Relaxed structures from a DFT study of the step Ge2H6(g) → GeH3* + GeH3* (at neighbouring atoms of two dimers in one row (bare Si and bare Ge)) on otherwise H-covered Si(001)-2×1

They can include metastable forms, forms that only their symmetry keeps from distorting, and reference structures, such as a clean host or a free molecule. Many lattices were held, and may come from another functional. Learned potentials proposed many of the starting structures, and made any amorphous part.

A slab (3 Ge, 52 H and 111 Si atoms), relaxed in r2SCAN+rVV10 with the first 64 atoms held:
166
Lattice="15.3748 0 0 0 15.3748 0 0 0 22" pbc="T T F"
H 1.922 0.789 4.75
H 5.766 0.789 4.75
H 9.609 0.789 4.75
H 13.453 0.789 4.75
H 1.922 3.055 4.75
H 5.766 3.055 4.75
H 9.609 3.055 4.75
H 13.453 3.055 4.75
H 1.922 4.633 4.75
H 5.766 4.633 4.75
H 9.609 4.633 4.75
H 13.453 4.633 4.75
H 1.922 6.899 4.75
H 5.766 6.899 4.75
H 9.609 6.899 4.75
H 13.453 6.899 4.75
H 1.922 8.476 4.75
H 5.766 8.476 4.75
H 9.609 8.476 4.75
H 13.453 8.476 4.75
H 1.922 10.742 4.75
H 5.766 10.742 4.75
H 9.609 10.742 4.75
H 13.453 10.742 4.75
H 1.922 12.32 4.75
H 5.766 12.32 4.75
H 9.609 12.32 4.75
H 13.453 12.32 4.75
H 1.922 14.586 4.75
H 5.766 14.586 4.75
H 9.609 14.586 4.75
H 13.453 14.586 4.75
Si 1.922 1.922 5.718
Si 5.766 1.922 5.718
Si 9.609 1.922 5.718
Si 13.453 1.922 5.718
Si 1.922 5.766 5.718
Si 5.766 5.766 5.718
Si 9.609 5.766 5.718
Si 13.453 5.766 5.718
Si 1.922 9.609 5.718
Si 5.766 9.609 5.718
Si 9.609 9.609 5.718
Si 13.453 9.609 5.718
Si 1.922 13.453 5.718
Si 5.766 13.453 5.718
Si 9.609 13.453 5.718
Si 13.453 13.453 5.718
Si 0 1.922 7.077
Si 3.844 1.922 7.077
Si 7.687 1.922 7.077
Si 11.531 1.922 7.077
Si 0 5.766 7.077
Si 3.844 5.766 7.077
Si 7.687 5.766 7.077
Si 11.531 5.766 7.077
Si 0 9.609 7.077
Si 3.844 9.609 7.077
Si 7.687 9.609 7.077
Si 11.531 9.609 7.077
Si 0 13.453 7.077
Si 3.844 13.453 7.077
Si 7.687 13.453 7.077
Si 11.531 13.453 7.077
Si 3.875 0 8.432
Si 7.656 0 8.434
Si 11.566 0.001 8.431
Si 15.342 0 8.434
Si 3.876 3.844 8.433
Si 7.654 3.844 8.433
Si 11.566 3.843 8.431
Si 15.343 3.844 8.433
Si 3.876 7.687 8.433
Si 7.655 7.688 8.435
Si 11.564 7.687 8.434
Si 15.342 7.688 8.434
Si 3.877 11.531 8.434
Si 7.654 11.531 8.434
Si 11.562 11.531 8.435
Si 15.341 11.531 8.434
Si 1.922 0 9.707
Si 9.613 0 9.704
Si 1.922 3.844 9.707
Si 9.611 3.841 9.701
Si 1.922 7.688 9.708
Si 9.611 7.688 9.709
Si 1.922 11.531 9.708
Si 9.607 11.529 9.709
Si 5.764 0.001 9.871
Si 13.453 0 9.875
Si 5.764 3.844 9.873
Si 13.454 3.843 9.873
Si 5.764 7.687 9.874
Si 13.452 7.688 9.875
Si 5.766 11.53 9.877
Si 13.451 11.532 9.875
Si 1.922 1.922 11.021
Si 9.611 1.922 11.017
Si 1.923 5.766 11.022
Si 9.612 5.761 11.015
Si 1.921 9.61 11.023
Si 9.606 9.609 11.027
Si 1.922 13.453 11.022
Si 9.612 13.454 11.018
Si 5.763 1.922 11.273
Si 13.453 1.922 11.276
Si 5.764 5.765 11.275
Si 13.454 5.764 11.274
Si 5.762 9.606 11.279
Si 13.449 9.61 11.277
Si 5.762 13.456 11.272
Si 13.45 13.454 11.277
Si 0.11 1.922 12.514
Si 3.734 1.922 12.514
Si 7.797 1.926 12.504
Si 11.42 1.923 12.513
Si 0.109 5.765 12.513
Si 3.734 5.767 12.517
Si 7.8 5.759 12.504
Si 11.422 5.761 12.51
Si 0.107 9.61 12.513
Si 3.732 9.609 12.519
Si 7.792 9.589 12.515
Si 11.418 9.613 12.52
Si 0.108 13.454 12.513
Si 3.734 13.453 12.516
Si 7.797 13.472 12.495
Si 11.419 13.454 12.519
Si 0.718 0 13.732
Si 3.126 0.001 13.733
Si 8.401 0.009 13.724
Si 10.808 0.003 13.731
Si 0.718 3.844 13.732
Si 3.126 3.844 13.733
Si 8.402 3.84 13.726
Si 10.81 3.843 13.732
Si 0.714 7.687 13.73
Si 3.121 7.688 13.735
Si 8.404 7.671 13.736
Si 10.81 7.682 13.723
Si 0.715 11.532 13.731
Si 3.123 11.533 13.734
Si 10.829 11.534 13.749
Ge 8.376 11.537 13.788
H 0.183 0 15.125
H 3.66 0.001 15.126
H 7.864 0.01 15.117
H 11.339 0.004 15.126
H 0.183 3.844 15.125
H 3.66 3.844 15.126
H 7.86 3.829 15.116
H 11.343 3.845 15.126
H 0.179 7.687 15.124
H 3.646 7.689 15.132
H 11.334 7.678 15.122
H 0.181 11.532 15.124
H 3.651 11.535 15.13
H 11.374 11.535 15.138
Ge 7.673 7.538 15.99
Ge 7.318 11.647 15.967
H 6.148 7.575 16.096
H 6.22 10.586 16.051
H 6.67 13.023 16.136
H 8.169 6.222 16.59
H 8.249 8.684 16.822
H 8.313 11.422 17.103

A slab (3 Ge, 52 H and 111 Si atoms), relaxed in rev-vdW-DF2 with the first 64 atoms held:
166
Lattice="15.3748 0 0 0 15.3748 0 0 0 22" pbc="T T F"
H 1.922 0.789 4.75
H 5.766 0.789 4.75
H 9.609 0.789 4.75
H 13.453 0.789 4.75
H 1.922 3.055 4.75
H 5.766 3.055 4.75
H 9.609 3.055 4.75
H 13.453 3.055 4.75
H 1.922 4.633 4.75
H 5.766 4.633 4.75
H 9.609 4.633 4.75
H 13.453 4.633 4.75
H 1.922 6.899 4.75
H 5.766 6.899 4.75
H 9.609 6.899 4.75
H 13.453 6.899 4.75
H 1.922 8.476 4.75
H 5.766 8.476 4.75
H 9.609 8.476 4.75
H 13.453 8.476 4.75
H 1.922 10.742 4.75
H 5.766 10.742 4.75
H 9.609 10.742 4.75
H 13.453 10.742 4.75
H 1.922 12.32 4.75
H 5.766 12.32 4.75
H 9.609 12.32 4.75
H 13.453 12.32 4.75
H 1.922 14.586 4.75
H 5.766 14.586 4.75
H 9.609 14.586 4.75
H 13.453 14.586 4.75
Si 1.922 1.922 5.718
Si 5.766 1.922 5.718
Si 9.609 1.922 5.718
Si 13.453 1.922 5.718
Si 1.922 5.766 5.718
Si 5.766 5.766 5.718
Si 9.609 5.766 5.718
Si 13.453 5.766 5.718
Si 1.922 9.609 5.718
Si 5.766 9.609 5.718
Si 9.609 9.609 5.718
Si 13.453 9.609 5.718
Si 1.922 13.453 5.718
Si 5.766 13.453 5.718
Si 9.609 13.453 5.718
Si 13.453 13.453 5.718
Si 0 1.922 7.077
Si 3.844 1.922 7.077
Si 7.687 1.922 7.077
Si 11.531 1.922 7.077
Si 0 5.766 7.077
Si 3.844 5.766 7.077
Si 7.687 5.766 7.077
Si 11.531 5.766 7.077
Si 0 9.609 7.077
Si 3.844 9.609 7.077
Si 7.687 9.609 7.077
Si 11.531 9.609 7.077
Si 0 13.453 7.077
Si 3.844 13.453 7.077
Si 7.687 13.453 7.077
Si 11.531 13.453 7.077
Si 3.875 0 8.442
Si 7.656 0 8.444
Si 11.567 0.001 8.442
Si 15.343 0 8.445
Si 3.876 3.844 8.443
Si 7.654 3.844 8.443
Si 11.567 3.843 8.441
Si 15.344 3.843 8.444
Si 3.875 7.687 8.444
Si 7.655 7.688 8.446
Si 11.563 7.687 8.444
Si 15.341 7.688 8.445
Si 3.877 11.53 8.445
Si 7.654 11.531 8.445
Si 11.562 11.53 8.446
Si 15.341 11.531 8.445
Si 1.922 0 9.729
Si 9.614 0.001 9.723
Si 1.923 3.844 9.729
Si 9.612 3.842 9.721
Si 1.921 7.688 9.729
Si 9.61 7.689 9.731
Si 1.921 11.531 9.729
Si 9.607 11.529 9.731
Si 5.763 0.001 9.889
Si 13.454 0.001 9.893
Si 5.764 3.844 9.891
Si 13.455 3.842 9.891
Si 5.764 7.687 9.893
Si 13.451 7.688 9.894
Si 5.766 11.529 9.896
Si 13.451 11.532 9.894
Si 9.612 1.922 11.047
Si 9.612 5.761 11.045
Si 9.613 13.455 11.048
Si 1.923 1.922 11.054
Si 1.923 5.766 11.055
Si 1.92 9.609 11.055
Si 9.604 9.609 11.062
Si 1.921 13.453 11.054
Si 5.763 1.922 11.298
Si 13.454 1.922 11.303
Si 5.764 5.766 11.301
Si 13.454 5.763 11.3
Si 5.76 9.605 11.307
Si 13.449 9.61 11.303
Si 5.761 13.456 11.298
Si 13.451 13.454 11.303
Si 7.794 1.926 12.541
Si 7.798 5.758 12.542
Si 11.425 5.76 12.549
Si 7.794 13.475 12.532
Si 0.108 1.922 12.554
Si 3.738 1.922 12.554
Si 11.423 1.923 12.552
Si 0.106 5.764 12.553
Si 3.737 5.767 12.557
Si 0.103 9.61 12.553
Si 3.732 9.609 12.56
Si 7.787 9.588 12.558
Si 11.421 9.612 12.561
Si 0.105 13.454 12.554
Si 3.736 13.453 12.556
Si 11.422 13.455 12.558
Si 0.714 0 13.785
Si 3.131 0 13.786
Si 8.396 0.011 13.775
Si 10.812 0.004 13.783
Si 0.714 3.844 13.785
Si 3.132 3.844 13.786
Si 8.397 3.839 13.777
Si 10.814 3.843 13.784
Si 0.707 7.687 13.783
Si 3.123 7.687 13.788
Si 8.4 7.669 13.788
Si 10.815 7.681 13.775
Si 0.708 11.532 13.784
Si 3.124 11.532 13.786
Ge 8.37 11.54 13.844
Si 10.838 11.535 13.801
H 0.167 0 15.188
H 3.679 0 15.189
H 7.848 0.014 15.177
H 11.355 0.005 15.188
H 0.168 3.844 15.188
H 3.678 3.844 15.189
H 7.844 3.826 15.176
H 11.358 3.845 15.188
H 0.161 7.686 15.186
H 3.661 7.688 15.193
H 11.352 7.676 15.183
H 0.162 11.532 15.187
H 3.664 11.534 15.192
H 11.394 11.536 15.2
Ge 7.291 11.667 16.035
Ge 7.649 7.523 16.052
H 6.111 7.579 16.148
H 6.175 10.606 16.116
H 6.649 13.061 16.197
H 8.13 6.183 16.649
H 8.242 8.662 16.905
H 8.289 11.435 17.185

A slab (3 Ge, 52 H and 111 Si atoms), relaxed in PBEsol with the first 64 atoms held:
166
Lattice="15.3748 0 0 0 15.3748 0 0 0 22" pbc="T T F"
H 1.922 0.789 4.75
H 5.766 0.789 4.75
H 9.609 0.789 4.75
H 13.453 0.789 4.75
H 1.922 3.055 4.75
H 5.766 3.055 4.75
H 9.609 3.055 4.75
H 13.453 3.055 4.75
H 1.922 4.633 4.75
H 5.766 4.633 4.75
H 9.609 4.633 4.75
H 13.453 4.633 4.75
H 1.922 6.899 4.75
H 5.766 6.899 4.75
H 9.609 6.899 4.75
H 13.453 6.899 4.75
H 1.922 8.476 4.75
H 5.766 8.476 4.75
H 9.609 8.476 4.75
H 13.453 8.476 4.75
H 1.922 10.742 4.75
H 5.766 10.742 4.75
H 9.609 10.742 4.75
H 13.453 10.742 4.75
H 1.922 12.32 4.75
H 5.766 12.32 4.75
H 9.609 12.32 4.75
H 13.453 12.32 4.75
H 1.922 14.586 4.75
H 5.766 14.586 4.75
H 9.609 14.586 4.75
H 13.453 14.586 4.75
Si 1.922 1.922 5.718
Si 5.766 1.922 5.718
Si 9.609 1.922 5.718
Si 13.453 1.922 5.718
Si 1.922 5.766 5.718
Si 5.766 5.766 5.718
Si 9.609 5.766 5.718
Si 13.453 5.766 5.718
Si 1.922 9.609 5.718
Si 5.766 9.609 5.718
Si 9.609 9.609 5.718
Si 13.453 9.609 5.718
Si 1.922 13.453 5.718
Si 5.766 13.453 5.718
Si 9.609 13.453 5.718
Si 13.453 13.453 5.718
Si 0 1.922 7.077
Si 3.844 1.922 7.077
Si 7.687 1.922 7.077
Si 11.531 1.922 7.077
Si 0 5.766 7.077
Si 3.844 5.766 7.077
Si 7.687 5.766 7.077
Si 11.531 5.766 7.077
Si 0 9.609 7.077
Si 3.844 9.609 7.077
Si 7.687 9.609 7.077
Si 11.531 9.609 7.077
Si 0 13.453 7.077
Si 3.844 13.453 7.077
Si 7.687 13.453 7.077
Si 11.531 13.453 7.077
Si 3.877 0 8.431
Si 7.653 0 8.433
Si 11.568 0.001 8.431
Si 15.34 0 8.433
Si 3.878 3.844 8.432
Si 7.652 3.844 8.432
Si 11.568 3.843 8.431
Si 15.34 3.844 8.433
Si 3.878 7.687 8.433
Si 7.654 7.688 8.434
Si 11.566 7.687 8.433
Si 15.339 7.688 8.434
Si 3.879 11.53 8.434
Si 7.652 11.531 8.433
Si 11.564 11.53 8.434
Si 15.339 11.531 8.433
Si 1.922 0 9.705
Si 9.613 0.001 9.702
Si 1.922 3.844 9.705
Si 9.611 3.842 9.7
Si 1.921 7.688 9.705
Si 9.61 7.688 9.707
Si 1.921 11.531 9.705
Si 9.607 11.529 9.707
Si 5.764 0.002 9.872
Si 13.453 0 9.875
Si 5.764 3.844 9.874
Si 13.453 3.843 9.874
Si 5.765 7.687 9.874
Si 13.452 7.688 9.876
Si 5.766 11.53 9.877
Si 13.451 11.531 9.876
Si 1.921 1.922 11.02
Si 9.61 1.922 11.017
Si 1.922 5.766 11.021
Si 9.612 5.762 11.016
Si 1.92 9.609 11.021
Si 9.605 9.609 11.028
Si 1.921 13.453 11.021
Si 9.611 13.454 11.017
Si 5.763 1.922 11.272
Si 13.452 1.922 11.274
Si 5.764 5.765 11.273
Si 13.453 5.764 11.273
Si 5.763 9.606 11.277
Si 13.449 9.61 11.277
Si 5.761 13.456 11.27
Si 13.45 13.453 11.275
Si 0.108 1.922 12.511
Si 3.734 1.922 12.511
Si 7.795 1.927 12.504
Si 11.421 1.922 12.51
Si 0.108 5.765 12.511
Si 3.735 5.766 12.512
Si 7.799 5.76 12.502
Si 11.422 5.761 12.508
Si 0.106 9.609 12.511
Si 3.732 9.609 12.513
Si 7.791 9.589 12.515
Si 11.418 9.612 12.518
Si 0.107 13.454 12.51
Si 3.734 13.453 12.511
Si 7.795 13.471 12.493
Si 11.419 13.454 12.515
Si 0.721 0 13.725
Si 3.121 0 13.725
Si 8.404 0.008 13.717
Si 10.803 0.003 13.724
Si 0.721 3.844 13.725
Si 3.121 3.844 13.725
Si 8.408 3.842 13.721
Si 10.807 3.843 13.725
Si 0.719 7.687 13.725
Si 3.119 7.687 13.726
Si 8.403 7.672 13.736
Si 10.803 7.682 13.718
Si 0.72 11.532 13.724
Si 3.119 11.532 13.725
Si 10.822 11.535 13.74
Ge 8.377 11.537 13.786
H 0.187 0 15.133
H 3.655 0 15.134
H 7.867 0.004 15.125
H 11.334 0.004 15.134
H 0.188 3.843 15.134
H 3.654 3.844 15.134
H 7.871 3.837 15.129
H 11.341 3.844 15.134
H 0.186 7.686 15.134
H 3.653 7.688 15.135
H 11.331 7.678 15.13
H 0.187 11.532 15.134
H 3.654 11.532 15.134
H 11.368 11.537 15.144
Ge 7.66 7.55 15.989
Ge 7.345 11.642 15.98
H 6.126 7.603 16.08
H 6.219 10.599 16.06
H 6.733 13.04 16.171
H 8.141 6.222 16.596
H 8.244 8.702 16.822
H 8.355 11.377 17.105
